Relaxed surfaces of ScTaN2 (P4/mmm)

Miller indices refer to the conventional cell with roughly a = 3.1 Å, c = 4.4 Å. A slab's termination, or an adsorbate's site, needn't be the most stable one. Unless it was free, the lattice is the bulk crystal's, which may come from another functional.

A (210) slab (32 N, 16 Sc and 16 Ta atoms), relaxed in r2SCAN:
64
Lattice="4.391 0 0 0 14.0029 0 0 0 26.1023" pbc="T T F"
Sc 0 0.22 7.512
N 2.195 0.204 7.577
N 0 2.135 8.167
N 0 9.175 8.16
Ta 2.195 2.148 8.438
Ta 2.195 9.219 8.414
N 2.195 4.256 8.725
N 2.195 11.255 8.669
Sc 0 4.193 8.877
Sc 0 11.168 8.86
Ta 2.195 13.146 9.417
N 0 13.331 9.456
Ta 2.195 6.087 9.628
N 0 6.189 9.593
Sc 0 8.28 10.119
N 2.195 8.339 10.207
N 2.195 1.344 10.294
Sc 0 1.414 10.316
N 0 10.492 10.919
Ta 2.195 10.544 10.886
N 0 3.496 10.998
Ta 2.195 3.507 10.962
Sc 0 12.615 11.61
Sc 0 5.566 11.685
N 2.195 5.61 11.702
N 2.195 12.61 11.68
Ta 2.195 7.713 12.229
Ta 2.195 0.772 12.315
N 0 7.698 12.297
N 0 0.686 12.389
Sc 0 9.807 12.99
N 2.195 9.782 13.002
Sc 0 2.795 13.112
N 2.195 2.82 13.1
N 0 11.917 13.713
N 0 4.904 13.805
Ta 2.195 11.831 13.787
Ta 2.195 4.89 13.874
Sc 0 7.036 14.418
N 2.195 6.993 14.4
N 2.195 13.996 14.422
Sc 0 13.99 14.492
N 0 9.106 15.104
Ta 2.195 9.096 15.14
N 0 2.111 15.184
Ta 2.195 2.059 15.216
Sc 0 11.188 15.787
N 2.195 11.259 15.808
N 2.195 4.263 15.895
Sc 0 4.323 15.984
N 0 6.414 16.51
Ta 2.195 6.516 16.474
N 0 13.274 16.647
Ta 2.195 13.46 16.685
Sc 0 1.435 17.243
Sc 0 8.41 17.225
N 2.195 1.348 17.433
N 2.195 8.347 17.378
Ta 2.195 3.383 17.689
Ta 2.195 10.454 17.664
N 0 3.427 17.942
N 0 10.468 17.936
N 2.195 12.398 18.525
Sc 0 12.382 18.591

A (210) slab (16 N, 8 Sc and 8 Ta atoms), relaxed in r2SCAN with the first 12 atoms held:
32
Lattice="4.391 0 0 0 7.0014 0 0 0 25.4021" pbc="T T F"
N 0 3.501 10.951
Ta 2.195 3.501 10.951
Sc 0 5.601 11.651
N 2.195 5.601 11.651
N 0 0.7 12.351
Ta 2.195 0.7 12.351
Sc 0 2.801 13.051
N 2.195 2.801 13.051
N 0 4.901 13.751
Ta 2.195 4.901 13.751
Sc 0 0 14.451
N 2.195 0 14.451
Sc 0 0.152 7.52
N 2.195 0.14 7.585
N 0 2.073 8.153
Ta 2.195 2.09 8.432
N 2.195 4.177 8.744
Sc 0 4.107 8.895
Ta 2.195 6.08 9.425
N 0 6.279 9.474
N 2.195 1.321 10.317
Sc 0 1.382 10.297
N 0 2.103 15.152
Ta 2.195 2.106 15.188
Sc 0 4.263 15.948
N 2.195 4.254 15.855
Ta 2.195 6.449 16.447
N 0 6.348 16.514
Sc 0 1.337 17.278
N 2.195 1.273 17.409
Ta 2.195 3.306 17.665
N 0 3.369 17.908
